Relaxed structures: F-43m CdS(100) on Fd-3m Si(100)

4 cells of CdS(100) on 5 of Si(100), with [01-1] along [01-3]; the film is strained by +3.6% and +3.6% in the plane and −6.1% along its normal. The learned potential PET-MAD placed the film on the substrate, for up to three pairs of terminations. DFT then relaxed up to 6 Å on each side of the interface, with the rest of the substrate held and the rest of the film rigid, and the same atoms of each slab alone.

The strained slab of F-43m CdS(100) alone (32 Cd and 32 S atoms), relaxed in r2SCAN+rVV10:
64
Lattice="3.8403 7.6806 0 -7.6806 3.8403 0 0 0 35.84" pbc="T T F"
S -1.145 4.86 6.636
S -3.065 10.62 6.636
Cd -1.869 3.385 8.361
Cd -6.155 4.4 8.363
Cd -0.396 6.323 8.362
Cd -3.79 9.146 8.362
S -0.173 1.973 9.658
S -4.016 3.894 9.663
S 1.743 5.815 9.662
S -2.094 7.736 9.658
Cd 0.807 3.88 11.048
Cd -3.075 5.827 11.049
Cd 2.685 7.746 11.049
Cd -1.113 9.64 11.048
S -1.133 4.857 12.413
S -4.973 6.777 12.413
S 0.787 8.697 12.413
S -3.053 10.617 12.413
Cd -2.093 2.937 13.789
Cd -5.933 4.857 13.789
Cd -0.173 6.777 13.789
Cd -4.013 8.697 13.789
S -0.173 1.977 15.166
S -4.013 3.897 15.166
S 1.747 5.817 15.166
S -2.093 7.737 15.166
Cd 0.787 3.897 16.543
Cd -3.053 5.817 16.543
Cd 2.708 7.737 16.543
Cd -1.133 9.658 16.543
S -1.133 4.857 17.919
S -4.973 6.777 17.919
S 0.787 8.697 17.919
S -3.053 10.617 17.919
Cd -2.093 2.937 19.296
Cd -5.933 4.857 19.296
Cd -0.173 6.777 19.296
Cd -4.013 8.697 19.296
S -0.173 1.977 20.673
S -4.013 3.897 20.673
S 1.747 5.817 20.673
S -2.093 7.737 20.673
Cd 0.787 3.897 22.05
Cd -3.053 5.817 22.05
Cd 2.708 7.737 22.05
Cd -1.133 9.658 22.05
S -1.133 4.857 23.426
S -4.973 6.777 23.426
S 0.787 8.697 23.426
S -3.053 10.617 23.426
Cd -2.086 2.959 24.785
Cd -5.946 4.835 24.797
Cd -0.186 6.755 24.797
Cd -4.006 8.72 24.785
S -0.175 1.988 26.178
S -4.005 3.909 26.18
S 1.756 5.829 26.18
S -2.095 7.749 26.178
Cd 1.247 3.694 27.474
Cd -3.499 6.069 27.482
Cd 2.262 7.99 27.482
Cd -0.673 9.455 27.474
S -5.023 6.696 29.204
S 0.737 8.616 29.204

The interface (32 Cd, 10 H, 32 S and 85 Si atoms), relaxed in r2SCAN+rVV10:
159
Lattice="3.8403 7.6806 0 -7.6806 3.8403 0 0 0 57.6" pbc="T T F"
H -1.918 1.659 6.511
H -5.758 5.5 6.511
H -1.918 5.5 6.511
H 1.923 5.5 6.511
H -1.918 9.34 6.511
H -5.766 3.691 7.661
H -1.926 3.691 7.661
H -5.766 7.531 7.661
H -1.926 7.531 7.661
H 1.915 7.531 7.661
Si -1.92 2.223 7.885
Si -5.761 6.063 7.885
Si -1.92 6.063 7.885
Si 1.92 6.063 7.885
Si -1.92 9.904 7.885
Si -0.001 1.895 9.176
Si -3.842 5.736 9.176
Si -0.001 5.736 9.176
Si -3.842 9.576 9.176
Si -0.001 9.576 9.176
Si -3.84 3.818 10.532
Si 0 3.818 10.532
Si -3.84 7.658 10.532
Si 0 7.658 10.532
Si -3.84 11.498 10.532
Si -5.761 3.842 11.888
Si -1.921 3.842 11.888
Si 1.92 3.842 11.888
Si -1.921 7.683 11.888
Si 1.92 7.683 11.888
Si -1.92 1.92 13.243
Si -5.76 5.76 13.243
Si -1.92 5.76 13.243
Si 1.92 5.76 13.243
Si -1.92 9.601 13.243
Si -3.84 1.92 14.601
Si 0 1.92 14.601
Si -3.84 5.76 14.601
Si 0 5.76 14.601
Si -3.84 9.601 14.601
Si 0 0 15.958
Si -3.84 3.84 15.958
Si 0 3.84 15.958
Si -3.84 7.681 15.958
Si 0 7.681 15.958
Si -5.76 3.84 17.316
Si -1.92 3.84 17.316
Si 1.92 3.84 17.316
Si -1.92 7.681 17.316
Si 1.92 7.681 17.316
Si -1.92 1.92 18.674
Si -5.76 5.76 18.674
Si -1.92 5.76 18.674
Si 1.92 5.76 18.674
Si -1.92 9.601 18.674
Si -3.84 1.92 20.032
Si 0 1.92 20.032
Si -3.84 5.76 20.032
Si 0 5.76 20.032
Si -3.84 9.601 20.032
Si 0 0 21.389
Si -3.84 3.84 21.389
Si 0 3.84 21.389
Si -3.84 7.681 21.389
Si 0 7.681 21.389
Si -5.76 3.84 22.747
Si -1.92 3.84 22.747
Si 1.92 3.84 22.747
Si -1.92 7.681 22.747
Si 1.92 7.681 22.747
Si -1.92 1.92 24.105
Si -5.76 5.76 24.105
Si -1.92 5.76 24.105
Si 1.92 5.76 24.105
Si -1.92 9.601 24.105
Si -0.003 2.016 25.442
Si -3.848 9.526 25.407
Si -3.831 1.924 25.52
Si -3.82 5.675 25.468
Si -0.019 5.803 25.486
Si 3.835 7.68 26.58
Si -3.854 7.592 26.775
Si -0.041 3.928 26.894
Si 0.003 7.695 26.909
Si -3.807 3.813 26.959
Si -5.898 3.889 28.054
Si 2.073 7.62 28.069
Si -5.737 7.676 28.16
Si -1.993 7.696 28.219
Si -1.907 3.884 28.45
Si 2.676 5.731 29.347
Si -6.476 5.767 29.342
Si -2.627 9.673 29.341
Si -1.183 1.78 29.442
Si -1.723 5.944 29.73
Cd 0.641 6.052 30.748
Cd -5.122 4.851 31.21
S -1.771 0.94 31.447
S -3.054 6.215 31.542
S -1.869 10.003 31.46
S 0.191 3.861 31.964
Cd -3.787 11.243 32.757
Cd 0.113 9.196 32.911
Cd -5.389 7.39 33.115
Cd -1.492 5.125 33.229
S -6.316 5.232 34.305
S -0.597 7.236 34.376
S -4.375 9.29 34.35
S -2.641 3.237 34.452
Cd -0.608 2.409 35.749
Cd -4.448 4.329 35.749
Cd 1.312 6.249 35.749
Cd -2.528 8.17 35.749
S 0.352 4.329 37.126
S -3.488 6.249 37.126
S 2.272 8.17 37.126
S -1.568 10.09 37.126
Cd -1.568 5.289 38.502
Cd -5.408 7.21 38.502
Cd 0.352 9.13 38.502
Cd -3.488 11.05 38.502
S -2.528 3.369 39.879
S -6.368 5.289 39.879
S -0.608 7.21 39.879
S -4.448 9.13 39.879
Cd -0.608 2.409 41.256
Cd -4.448 4.329 41.256
Cd 1.312 6.249 41.256
Cd -2.528 8.17 41.256
S 0.352 4.329 42.632
S -3.488 6.249 42.632
S 2.272 8.17 42.632
S -1.568 10.09 42.632
Cd -1.568 5.289 44.009
Cd -5.408 7.21 44.009
Cd 0.352 9.13 44.009
Cd -3.488 11.05 44.009
S -2.528 3.369 45.386
S -6.368 5.289 45.386
S -0.608 7.21 45.386
S -4.448 9.13 45.386
Cd -0.608 2.409 46.762
Cd -4.448 4.329 46.762
Cd 1.312 6.249 46.762
Cd -2.528 8.17 46.762
S 0.344 4.32 48.128
S -3.487 6.263 48.127
S 2.273 8.184 48.127
S -1.577 10.081 48.128
Cd -1.569 5.299 49.531
Cd -5.412 7.214 49.534
Cd 0.348 9.134 49.534
Cd -3.489 11.059 49.531
S -2.707 3.465 50.929
S -6.214 5.217 50.938
S -0.453 7.137 50.938
S -4.627 9.225 50.929
Cd -0.624 2.415 51.079
Cd -2.544 8.176 51.079

The strained slab of F-43m CdS(100) alone (32 Cd and 32 S atoms), relaxed in r2SCAN+rVV10:
64
Lattice="3.8403 7.6806 0 -7.6806 3.8403 0 0 0 33.6" pbc="T T F"
Cd -4.446 4.319 6.977
Cd 1.315 6.238 6.976
S 0.269 4.151 7.116
S -3.407 6.406 7.124
S 2.354 8.325 7.124
S -1.651 9.912 7.116
Cd -1.569 5.271 8.521
Cd -5.415 7.193 8.524
Cd 0.346 9.114 8.523
Cd -3.489 11.032 8.52
S -2.538 3.356 9.929
S -6.357 5.264 9.93
S -0.597 7.185 9.929
S -4.458 9.117 9.93
Cd -0.61 2.385 11.293
Cd -4.45 4.305 11.293
Cd 1.31 6.225 11.293
Cd -2.53 8.146 11.293
S 0.35 4.305 12.67
S -3.49 6.225 12.67
S 2.27 8.146 12.67
S -1.57 10.066 12.67
Cd -1.57 5.265 14.047
Cd -5.41 7.185 14.047
Cd 0.35 9.106 14.047
Cd -3.49 11.026 14.047
S -2.53 3.345 15.424
S -6.37 5.265 15.424
S -0.61 7.185 15.424
S -4.45 9.106 15.424
Cd -0.61 2.385 16.8
Cd -4.45 4.305 16.8
Cd 1.31 6.225 16.8
Cd -2.53 8.146 16.8
S 0.35 4.305 18.177
S -3.49 6.225 18.177
S 2.27 8.146 18.177
S -1.57 10.066 18.177
Cd -1.57 5.265 19.554
Cd -5.41 7.185 19.554
Cd 0.35 9.106 19.554
Cd -3.49 11.026 19.554
S -2.53 3.345 20.93
S -6.37 5.265 20.93
S -0.61 7.185 20.93
S -4.45 9.106 20.93
Cd -0.61 2.385 22.307
Cd -4.45 4.305 22.307
Cd 1.31 6.225 22.307
Cd -2.53 8.146 22.307
S 0.341 4.296 23.672
S -3.489 6.239 23.672
S 2.271 8.16 23.672
S -1.579 10.056 23.672
Cd -1.571 5.274 25.076
Cd -5.414 7.19 25.079
Cd 0.346 9.11 25.079
Cd -3.491 11.035 25.076
S -2.709 3.441 26.474
S -6.216 5.193 26.482
S -0.455 7.113 26.482
S -4.629 9.201 26.474
Cd -0.626 2.391 26.624
Cd -2.546 8.152 26.624
